Relaxed structures from a DFT study of these cases:
- W in place of one Si atom in the top plane of the Si-terminated C54-TiSi2(111) surface; axes a < b < c
- W in place of one Si atom 0.6 Å below the Si-terminated C54-TiSi2(111) surface; axes a < b < c
- W in place of one Si atom 3.1 Å below the Si-terminated C54-TiSi2(111) surface; axes a < b < c
- W in place of one Si atom 4.4 Å below the Si-terminated C54-TiSi2(111) surface; axes a < b < c

They can include metastable forms, forms that only their symmetry keeps from distorting, and reference structures, such as a clean host or a free molecule. Many lattices were held, and may come from another functional. Learned potentials proposed many of the starting structures, and made any amorphous part.

A slab (35 Si, 18 Ti and 1 W atoms), relaxed in rev-vdW-DF2 with the first 15 atoms held:
54
Lattice="7.6399 0 0 -3.5942 8.9087 0 0 0 24.4" pbc="T T F"
Si 1.923 2.756 5.5
Si -1.822 5.725 5.5
Si 2.073 8.695 5.5
Si 4.988 2.775 6.434
Si 1.243 5.744 6.434
Si -2.502 8.714 6.434
Ti 3.425 0.784 6.756
Ti -0.319 3.754 6.756
Ti 3.576 6.724 6.756
Ti 6.49 0.804 7.689
Ti 2.746 3.773 7.689
Ti -0.999 6.743 7.689
Si 1.183 1.783 8.011
Si 5.079 4.752 8.011
Si 1.334 7.722 8.011
Si 4.263 1.832 8.925
Si 0.513 4.8 8.925
Si 4.407 7.769 8.93
Si -1.104 2.859 9.216
Si 2.793 5.822 9.213
Si -0.954 8.801 9.21
Si 1.952 2.855 10.141
Si -1.799 5.823 10.146
Si 2.098 8.798 10.136
Ti 0.389 0.874 10.501
Ti 4.281 3.832 10.509
Ti 0.542 6.801 10.504
Ti 3.442 0.91 11.421
Ti -0.306 3.879 11.426
Ti 3.583 6.839 11.414
Si 5.79 1.842 11.726
Si 2.042 4.804 11.726
Si -1.716 7.788 11.72
Si 1.232 1.937 12.692
Si 5.117 4.873 12.706
Si 1.4 7.865 12.686
Si 3.512 2.902 13.041
Si -0.244 5.895 13.003
Si 3.67 8.887 12.981
Si 2.722 0.009 13.705
Si -1.056 2.974 13.747
Si 2.825 5.941 13.743
Ti -2.446 6.93 14.334
Ti 5.056 0.964 14.371
Ti 1.286 3.962 14.379
Ti 0.543 1.027 15.144
Ti 4.401 3.993 15.135
Ti 0.657 7.027 15.115
Si 2.991 8.073 15.545
Si -0.964 5.192 15.591
Si 2.91 2.069 15.687
Si -1.033 2.823 16.108
Si 2.823 5.73 16.108
W -1.172 8.578 16.051

A slab (35 Si, 18 Ti and 1 W atoms), relaxed in rev-vdW-DF2 with the first 15 atoms held:
54
Lattice="7.6399 0 0 -3.5942 8.9087 0 0 0 24.4" pbc="T T F"
Si 1.923 2.756 5.5
Si -1.822 5.725 5.5
Si 2.073 8.695 5.5
Si 4.988 2.775 6.434
Si 1.243 5.744 6.434
Si -2.502 8.714 6.434
Ti 3.425 0.784 6.756
Ti -0.319 3.754 6.756
Ti 3.576 6.724 6.756
Ti 6.49 0.804 7.689
Ti 2.746 3.773 7.689
Ti -0.999 6.743 7.689
Si 1.183 1.783 8.011
Si 5.079 4.752 8.011
Si 1.334 7.722 8.011
Si 4.261 1.827 8.917
Si 0.518 4.803 8.929
Si 4.412 7.765 8.932
Si -1.107 2.859 9.197
Si 2.798 5.841 9.222
Si -0.946 8.795 9.215
Si 1.954 2.847 10.13
Si -1.804 5.836 10.14
Si 2.093 8.794 10.141
Ti 0.388 0.87 10.498
Ti 4.279 3.832 10.498
Ti 0.547 6.796 10.539
Ti 3.46 0.88 11.426
Ti -0.319 3.882 11.385
Ti 3.584 6.841 11.481
Si 5.784 1.858 11.706
Si 2.004 4.823 11.691
Si -1.701 7.767 11.74
Si 1.298 1.956 12.675
Si 5.141 4.843 12.677
Si 7.341 0.156 12.821
Si 1.298 7.832 12.758
Si 3.526 2.93 12.947
Si -0.21 5.84 13.012
Si 2.923 5.657 13.741
Si -1.017 2.982 13.767
Si -0.934 8.907 13.788
Ti 4.987 1.069 14.28
Ti -2.443 6.822 14.348
Ti 1.282 3.868 14.381
W 2.876 7.925 14.814
Ti 0.468 1.021 15.1
Ti 4.357 3.876 15.151
Ti 0.574 6.854 15.19
Si 2.778 1.953 15.511
Si -0.956 4.893 15.498
Si 6.377 2.522 16.134
Si 2.849 5.703 16.117
Si -1.185 8.498 16.134

A slab (35 Si, 18 Ti and 1 W atoms), relaxed in rev-vdW-DF2 with the first 15 atoms held:
54
Lattice="7.6399 0 0 -3.5942 8.9087 0 0 0 24.4" pbc="T T F"
Si 1.923 2.756 5.5
Si -1.822 5.725 5.5
Si 2.073 8.695 5.5
Si 4.988 2.775 6.434
Si 1.243 5.744 6.434
Si -2.502 8.714 6.434
Ti 3.425 0.784 6.756
Ti -0.319 3.754 6.756
Ti 3.576 6.724 6.756
Ti 6.49 0.804 7.689
Ti 2.746 3.773 7.689
Ti -0.999 6.743 7.689
Si 1.183 1.783 8.011
Si 5.079 4.752 8.011
Si 1.334 7.722 8.011
Si 4.257 1.833 8.926
Si 0.509 4.785 8.929
Si 4.415 7.773 8.925
Si -1.102 2.843 9.239
Si 2.776 5.817 9.183
Si -0.947 8.798 9.225
Si -1.808 5.831 10.141
Si 1.959 2.87 10.152
Si 2.111 8.792 10.16
Ti 0.421 0.878 10.538
Ti 4.296 3.829 10.519
Ti 0.525 6.802 10.506
Ti 3.452 0.93 11.426
Ti -0.302 3.899 11.427
Ti 3.578 6.823 11.352
Si -1.725 7.784 11.739
Si 5.863 1.746 11.807
Si 2.049 4.826 11.762
Si 1.402 7.912 12.642
Si 1.273 1.992 12.737
Si 5.185 4.885 12.706
Si 3.554 2.967 13
Si -0.208 5.951 12.992
W 3.829 8.785 13.13
Si 2.935 6.046 13.735
Si 2.633 0.036 13.778
Si -0.932 2.899 13.783
Ti 5.049 0.951 14.371
Ti 1.364 4.046 14.376
Ti -2.379 6.899 14.469
Ti 4.447 4.069 15.13
Ti 0.696 7.04 15.134
Ti 0.578 1.128 15.283
Si 2.893 2.172 15.485
Si -0.845 5.124 15.538
Si 3.022 8.147 15.592
Si 6.508 2.799 16.148
Si 2.84 5.781 16.097
Si -0.863 8.759 16.157

A slab (35 Si, 18 Ti and 1 W atoms), relaxed in rev-vdW-DF2 with the first 15 atoms held:
54
Lattice="7.6399 0 0 -3.5942 8.9087 0 0 0 24.4" pbc="T T F"
Si 1.923 2.756 5.5
Si -1.822 5.725 5.5
Si 2.073 8.695 5.5
Si 4.988 2.775 6.434
Si 1.243 5.744 6.434
Si -2.502 8.714 6.434
Ti 3.425 0.784 6.756
Ti -0.319 3.754 6.756
Ti 3.576 6.724 6.756
Ti 6.49 0.804 7.689
Ti 2.746 3.773 7.689
Ti -0.999 6.743 7.689
Si 1.183 1.783 8.011
Si 5.079 4.752 8.011
Si 1.334 7.722 8.011
Si 4.241 1.826 8.924
Si 4.4 7.761 8.93
Si 0.522 4.791 8.968
Si -1.127 2.843 9.2
Si -0.971 8.81 9.209
Si 2.815 5.814 9.262
Si -1.824 5.845 10.134
Si 2.101 8.831 10.128
Si 1.913 2.869 10.177
Ti 0.385 0.853 10.511
Ti 4.269 3.83 10.497
Ti 0.505 6.865 10.477
Ti 3.437 0.92 11.421
Ti -0.375 3.822 11.412
Ti 3.666 6.914 11.433
W 1.913 4.99 11.69
Si 5.755 1.817 11.771
Si -1.657 7.796 11.781
Si 1.241 1.983 12.671
Si 5.133 4.915 12.703
Si 1.431 7.837 12.684
Si 3.456 3.05 12.939
Si -0.212 5.887 12.976
Si 3.69 8.898 13.018
Si 2.727 0.048 13.776
Si -1.042 2.962 13.788
Si 2.98 5.934 13.785
Ti 5.055 0.961 14.379
Ti 1.306 3.996 14.36
Ti -2.391 6.955 14.364
Ti 0.512 1.042 15.146
Ti 0.648 6.996 15.144
Ti 4.408 3.993 15.158
Si 2.825 2.097 15.443
Si -0.911 5.06 15.468
Si 2.991 8.028 15.484
Si 6.512 2.715 16.149
Si 2.745 5.681 16.123
Si -0.965 8.677 16.134

A slab (35 Si, 18 Ti and 1 W atoms), relaxed in rev-vdW-DF2 with the first 15 atoms held:
54
Lattice="7.6399 0 0 -3.5942 8.9087 0 0 0 24.4" pbc="T T F"
Si 1.923 2.756 5.5
Si -1.822 5.725 5.5
Si 2.073 8.695 5.5
Si 4.988 2.775 6.434
Si 1.243 5.744 6.434
Si -2.502 8.714 6.434
Ti 3.425 0.784 6.756
Ti -0.319 3.754 6.756
Ti 3.576 6.724 6.756
Ti 6.49 0.804 7.689
Ti 2.746 3.773 7.689
Ti -0.999 6.743 7.689
Si 1.183 1.783 8.011
Si 5.079 4.752 8.011
Si 1.334 7.722 8.011
Si 4.234 1.82 8.918
Si 0.514 4.826 8.911
Si 4.378 7.738 8.947
Si -1.078 2.85 9.211
Si -0.964 8.792 9.223
Si 2.768 5.74 9.358
Si 1.891 2.916 10.099
Si -1.777 5.874 10.144
Si 2.079 8.794 10.154
Ti 0.375 0.837 10.532
Ti 4.37 3.824 10.476
Ti 0.581 6.773 10.566
Ti 3.379 1.004 11.409
Ti -0.341 3.914 11.429
Ti 3.595 6.9 11.47
Si 5.804 1.833 11.738
Si -1.666 7.79 11.783
W 2.355 4.389 12.136
Si 1.194 2.041 12.732
Si 5.094 5.018 12.724
Si 1.362 7.932 12.738
Si -0.049 5.904 13.017
Si 7.242 0.012 13.05
Si 3.734 2.705 13.205
Si 2.679 0.121 13.767
Si -1.123 3.046 13.782
Si 2.863 6.102 13.888
Ti 5.052 0.994 14.474
Ti -2.428 7.045 14.451
Ti 1.229 4.009 14.582
Ti 0.483 1.134 15.15
Ti 4.328 4.12 15.153
Ti 0.627 7.055 15.214
Si -0.982 5.16 15.52
Si 2.971 8.109 15.582
Si 2.81 2.212 15.69
Si 6.49 2.84 16.149
Si -0.95 8.795 16.131
Si 2.759 5.791 16.244
